Relaxed structures: C2/c LuNbO4(110) on Pbcn MgTe2O5(010)

3 cells of LuNbO4(110) on 2 of MgTe2O5(010), with [1-1-2] along [101]; the film is strained by +0.4% and −4.6% in the plane and +2.1% along its normal. The learned potential PET-MAD placed the film on the substrate, for up to three pairs of terminations. DFT then relaxed up to 6 Å on each side of the interface, with the rest of the substrate held and the rest of the film rigid, and the same atoms of each slab alone.

The interface (24 Lu, 16 Mg, 24 Nb, 176 O and 32 Te atoms), relaxed in r2SCAN+rVV10:
272
Lattice="5.9394 7.2171 0 -5.9394 7.2171 0 0 0 53.76" pbc="T T F"
O 0.073 1.145 7.037
O -3.048 6.09 7.041
O 2.891 6.09 7.041
O 0.073 8.362 7.037
O 1.482 3.613 7.088
O 1.482 10.83 7.088
Mg -1.486 7.225 7.392
Mg 4.454 7.225 7.392
Te -3.013 4.533 8.047
Te 2.926 4.533 8.047
Te 0.037 2.694 8.054
Te 0.037 9.911 8.054
O -0.942 5.818 8.657
O -2.03 8.628 8.661
O 3.909 8.628 8.661
O -0.942 13.035 8.657
O 1.053 2.221 9.587
O -4.027 4.995 9.587
O 1.913 4.995 9.587
O 1.053 9.438 9.587
Te 0.027 6.255 10.2
Te -2.995 8.178 10.203
Te 2.944 8.178 10.203
Te 0.027 13.472 10.2
O -0.268 4.669 11.136
O -1.482 7.222 11.129
O 4.457 7.222 11.129
O -2.704 9.763 11.14
O 3.236 9.763 11.14
O -0.268 11.886 11.136
Mg 1.484 3.606 11.194
Mg 1.484 10.823 11.194
Mg -1.485 3.609 12.428
Mg -1.485 10.826 12.428
O 0.295 2.534 12.527
O -3.265 4.683 12.527
O 2.674 4.683 12.527
O -4.455 7.217 12.48
O 1.485 7.217 12.48
O 0.295 9.751 12.527
Te 0.034 0.96 13.47
Te -3.004 6.257 13.47
Te 2.935 6.257 13.47
Te 0.034 8.177 13.47
O -1.09 4.985 13.995
O -1.88 9.449 13.995
O 4.059 9.449 13.995
O -1.09 12.202 13.995
O 1.09 1.376 14.957
O -4.059 5.841 14.957
O 1.88 5.841 14.957
O 1.09 8.593 14.957
Te -0.035 4.569 15.482
Te -2.935 9.865 15.482
Te 3.004 9.865 15.482
Te -0.035 11.786 15.482
O -0.295 6.142 16.425
O -2.674 8.292 16.425
O 3.265 8.292 16.425
O -0.295 13.359 16.425
O -1.485 3.609 16.472
Mg -4.455 7.217 16.525
Mg 1.485 7.217 16.525
O -1.485 10.826 16.472
Mg -1.485 7.217 17.721
Mg 4.454 7.217 17.721
O 0.295 1.075 17.82
O 1.485 3.609 17.774
O -3.265 6.142 17.82
O 2.674 6.142 17.82
O 0.295 8.292 17.82
O 1.485 10.826 17.774
Te 0.034 2.648 18.763
Te -3.004 4.569 18.763
Te 2.935 4.569 18.763
Te 0.034 9.865 18.763
O -1.09 5.841 19.288
O -1.88 8.593 19.288
O 4.059 8.593 19.288
O -1.09 13.058 19.288
O 1.09 2.232 20.25
O -4.059 4.985 20.25
O 1.88 4.985 20.25
O 1.09 9.449 20.25
Te -0.035 6.257 20.776
Te -2.935 8.177 20.776
Te 3.004 8.177 20.776
Te -0.035 13.474 20.776
O -0.295 4.683 21.718
O -2.674 9.751 21.718
O 3.265 9.751 21.718
O -0.295 11.9 21.718
Mg 1.485 3.609 21.818
O -1.485 7.217 21.765
O 4.454 7.217 21.765
Mg 1.485 10.826 21.818
Mg -1.449 3.606 23.045
Mg -1.481 10.848 22.974
O 2.671 4.683 23.105
O 1.464 7.22 23.055
O 0.304 9.73 23.071
O -3.285 4.657 23.232
O 0.334 2.531 23.261
O -4.365 7.281 23.279
Te 2.898 6.29 23.999
Te -0.04 8.214 24.08
Te -0.077 0.947 24.172
Te -3.057 6.215 24.229
O -0.881 12.237 24.391
O 3.945 9.348 24.5
O -1.792 9.557 24.528
O -0.929 4.883 24.615
O 1.9 5.889 25.536
O 1.069 8.655 25.545
O -4.216 5.801 25.697
O 0.657 1.271 25.859
Te -0.005 11.79 25.941
Te 2.948 9.984 25.966
Te 0.13 4.525 26.113
Te -2.784 9.503 26.154
O -1.865 7.959 26.58
O -1.373 3.491 26.907
O -0.691 13.228 26.917
O -0.232 6.082 27.047
Mg 1.501 7.282 27.035
O -1.678 10.824 27.003
O 3.17 8.534 27.12
Mg -5.261 7.354 27.614
O -3.659 8.489 28.352
O 2.424 10.93 28.421
O 2.479 6.165 28.497
Lu -1.522 7.197 28.633
Lu -1.606 12.204 28.754
Lu -1.725 2.443 28.855
O 0.509 8.152 28.857
O 0.544 13.119 29.128
O 0.324 3.422 29.177
O -0.248 0.961 29.269
O -0.127 10.752 29.463
O -0.126 5.927 29.675
Nb 1.721 2.348 29.808
Nb 1.698 7.082 29.927
Nb 1.795 11.863 29.85
O -2.834 6.01 30.002
O -2.876 10.835 29.996
O 3.047 8.386 30.176
O -1.753 8.345 30.489
O -1.872 3.558 30.678
O 4.235 5.902 30.691
Nb 5.67 7.077 30.877
Nb -0.349 9.529 30.854
Nb -0.345 4.636 30.979
O -4.377 8.365 31.293
O 1.539 10.762 31.428
O 1.588 5.96 31.497
O 0.904 8.332 31.671
O 1 3.523 31.752
O 1.003 13.192 31.764
Lu -2.869 6.967 32.095
Lu 3.059 4.558 32.173
O 4.989 8.229 32.16
Lu 3.04 9.365 32.169
O -1.014 10.594 32.203
O -1.02 5.775 32.276
O -1.334 3.262 33.31
O 4.602 5.672 33.322
O -1.359 8.099 33.282
Lu 0.563 2.085 33.381
Lu 0.548 6.905 33.36
Lu 0.564 11.713 33.358
O -3.275 5.495 33.794
O 2.661 7.895 33.786
O -3.28 10.305 33.804
O 2.061 5.469 34.084
O -3.879 7.874 34.084
O 2.061 10.28 34.084
Nb -1.947 4.418 34.62
Nb 3.993 6.824 34.62
Nb -1.947 9.229 34.62
O -0.574 0.819 34.918
O -0.574 5.63 34.918
O -0.574 10.442 34.918
O 0.458 3.153 35.32
O 0.458 7.964 35.32
O 0.458 12.776 35.32
Nb 1.833 4.362 35.617
Nb -4.107 6.767 35.617
Nb 1.833 9.173 35.617
O -2.175 3.315 36.154
O 3.764 5.72 36.154
O -2.175 8.126 36.154
O -2.785 5.704 36.459
O 3.155 8.11 36.459
O -2.785 10.515 36.459
Lu -0.665 1.887 36.884
O 1.25 5.499 36.947
Lu -0.665 6.698 36.884
O -4.69 7.905 36.947
O 1.25 10.311 36.947
Lu -0.665 11.51 36.884
O 0.87 3.014 38.027
O 0.87 7.825 38.027
O 0.87 12.637 38.027
Lu -3.156 4.221 38.093
Lu 2.783 6.626 38.093
Lu -3.156 9.032 38.093
O -1.036 5.216 38.523
O 4.903 7.622 38.523
O -1.036 10.028 38.523
O -1.647 2.793 38.823
O -1.647 7.605 38.823
O -1.647 12.416 38.823
Nb 0.285 4.149 39.359
Nb 0.285 8.96 39.359
Nb 0.285 13.771 39.359
O 1.658 5.361 39.657
O -4.282 7.766 39.657
O 1.658 10.172 39.657
O -3.25 5.289 40.059
O 2.69 7.695 40.059
O -3.25 10.1 40.059
Nb -1.876 6.498 40.356
Nb 4.064 8.904 40.356
Nb -1.876 11.309 40.356
O 0.056 3.045 40.893
O 0.056 7.857 40.893
O 0.056 12.668 40.893
O -0.553 5.434 41.198
O 5.386 7.84 41.198
O -0.553 10.246 41.198
O 3.47 5.255 41.644
Lu 1.555 6.412 41.636
O -2.47 7.661 41.644
Lu -4.384 8.818 41.636
O 3.47 10.066 41.644
Lu 1.555 11.223 41.636
O -2.858 5.117 42.834
O 3.081 7.523 42.834
O -2.858 9.929 42.834
Lu -0.929 3.961 42.853
Lu 5.01 6.367 42.853
Lu -0.929 8.773 42.853
O 1.136 4.941 43.252
O -4.803 7.346 43.252
O 1.136 9.752 43.252
O 0.534 2.539 43.724
O 0.534 7.35 43.724
O 0.534 12.162 43.724
Nb 2.352 3.799 44.146
Nb -3.587 6.205 44.146
Nb 2.352 8.61 44.146
O -2.114 2.578 44.294
O 3.825 4.983 44.294
O -2.114 7.389 44.294
O -0.926 4.901 44.963
O 5.014 7.306 44.963
O -0.926 9.712 44.963
Nb 0.396 1.421 45.32
Nb 0.396 6.232 45.32
Nb 0.396 11.043 45.32
O -3.697 5.043 45.635
O 2.242 7.448 45.635
O -3.697 9.854 45.635
O 1.732 5.066 45.971
O -4.207 7.471 45.971
O 1.732 9.877 45.971
Lu -2.182 3.576 46.084
Lu 3.757 5.981 46.084
Lu -2.182 8.387 46.084
O -0.527 2.285 46.654
O -0.527 7.096 46.654
O -0.527 11.908 46.654

The strained slab of C2/c LuNbO4(110) alone (24 Lu, 24 Nb and 96 O atoms), relaxed in r2SCAN+rVV10:
144
Lattice="5.9394 7.2171 0 -5.9394 7.2171 0 0 0 32" pbc="T T F"
O 2.635 6.174 6.911
O -3.304 8.58 6.911
O 2.635 10.986 6.911
Lu -1.636 2.491 7.465
Lu -1.636 7.303 7.465
Lu -1.636 12.114 7.465
O 0.369 3.404 7.58
O 0.369 8.215 7.58
O 0.369 13.027 7.58
O -0.133 1.024 7.906
O -0.133 5.836 7.906
O -0.133 10.647 7.906
Nb 1.719 2.243 8.24
Nb 1.719 7.054 8.24
Nb 1.719 11.865 8.239
O -2.892 5.988 8.568
O 3.048 8.394 8.568
O -2.892 10.8 8.568
O -1.724 3.486 9.238
O 4.216 5.892 9.238
O -1.724 8.297 9.238
Nb -0.24 4.671 9.393
Nb 5.699 7.076 9.393
Nb -0.24 9.482 9.393
O 1.575 5.927 9.821
O -4.365 8.333 9.821
O 1.575 10.738 9.821
O 0.993 3.522 10.264
O 0.993 8.334 10.264
O 0.993 13.145 10.264
Lu 3.047 4.518 10.667
O -0.978 5.771 10.692
Lu -2.893 6.924 10.667
O 4.961 8.177 10.692
Lu 3.047 9.329 10.666
O -0.978 10.582 10.692
O -1.351 3.221 11.849
O 4.588 5.626 11.849
O -1.351 8.032 11.849
Lu 0.552 2.068 11.878
Lu 0.552 6.879 11.878
Lu 0.552 11.691 11.878
O -3.283 5.461 12.305
O 2.656 7.867 12.305
O -3.283 10.272 12.305
O 2.053 5.438 12.597
O -3.886 7.844 12.597
O 2.053 10.25 12.597
Nb -1.954 4.388 13.133
Nb 3.985 6.794 13.133
Nb -1.954 9.199 13.133
O -0.581 0.789 13.431
O -0.581 5.6 13.431
O -0.581 10.411 13.431
O 0.451 3.123 13.833
O 0.451 7.934 13.833
O 0.451 12.745 13.833
Nb 1.825 4.331 14.13
Nb -4.114 6.737 14.13
Nb 1.825 9.143 14.13
O -2.183 3.284 14.667
O 3.757 5.69 14.667
O -2.183 8.096 14.667
O -2.792 5.674 14.972
O 3.147 8.079 14.972
O -2.792 10.485 14.972
Lu -0.672 1.857 15.398
Lu -0.672 6.668 15.398
Lu -0.672 11.48 15.398
O 1.242 5.469 15.46
O -4.697 7.875 15.46
O 1.242 10.28 15.46
O 0.862 2.984 16.54
O 0.862 7.795 16.54
O 0.862 12.606 16.54
Lu -3.164 4.19 16.605
Lu 2.776 6.596 16.605
Lu -3.164 9.002 16.605
O -1.044 5.186 17.036
O 4.895 7.592 17.036
O -1.044 9.997 17.036
O -1.655 2.763 17.336
O -1.655 7.575 17.336
O -1.655 12.386 17.336
Nb 0.277 4.118 17.872
Nb 0.277 8.93 17.872
Nb 0.277 13.741 17.872
O 1.65 5.331 18.17
O -4.289 7.736 18.17
O 1.65 10.142 18.17
O -3.257 5.259 18.572
O 2.682 7.665 18.572
O -3.257 10.07 18.572
Nb -1.883 6.468 18.869
Nb 4.056 8.873 18.869
Nb -1.883 11.279 18.869
O 0.048 3.015 19.406
O 0.048 7.826 19.406
O 0.048 12.638 19.406
O -0.561 5.404 19.711
O 5.378 7.81 19.711
O -0.561 10.216 19.711
Lu 1.548 6.382 20.149
Lu -4.392 8.787 20.149
Lu 1.548 11.193 20.149
O 3.462 5.225 20.157
O -2.477 7.63 20.157
O 3.462 10.036 20.157
O -2.866 5.087 21.347
O 3.074 7.493 21.347
O -2.866 9.899 21.347
Lu -0.937 3.931 21.366
Lu 5.003 6.337 21.366
Lu -0.937 8.743 21.366
O 1.128 4.91 21.765
O -4.811 7.316 21.765
O 1.128 9.722 21.765
O 0.526 2.509 22.237
O 0.526 7.32 22.237
O 0.526 12.132 22.237
Nb 2.344 3.769 22.659
Nb -3.595 6.174 22.659
Nb 2.344 8.58 22.659
O 3.817 4.953 22.807
O -2.122 7.359 22.807
O 3.817 9.764 22.807
O -0.933 4.871 23.476
O 5.006 7.276 23.476
O -0.933 9.682 23.476
Nb 0.389 1.391 23.833
Nb 0.389 6.202 23.833
Nb 0.389 11.013 23.833
O -3.705 5.012 24.148
O 2.234 7.418 24.148
O -3.705 9.824 24.148
O 1.725 5.036 24.484
O -4.215 7.441 24.484
O 1.725 9.847 24.484
Lu -2.19 3.546 24.597
Lu 3.749 5.951 24.597
Lu -2.19 8.357 24.597
O -0.534 2.255 25.167
O -0.534 7.066 25.167
O -0.534 11.878 25.167
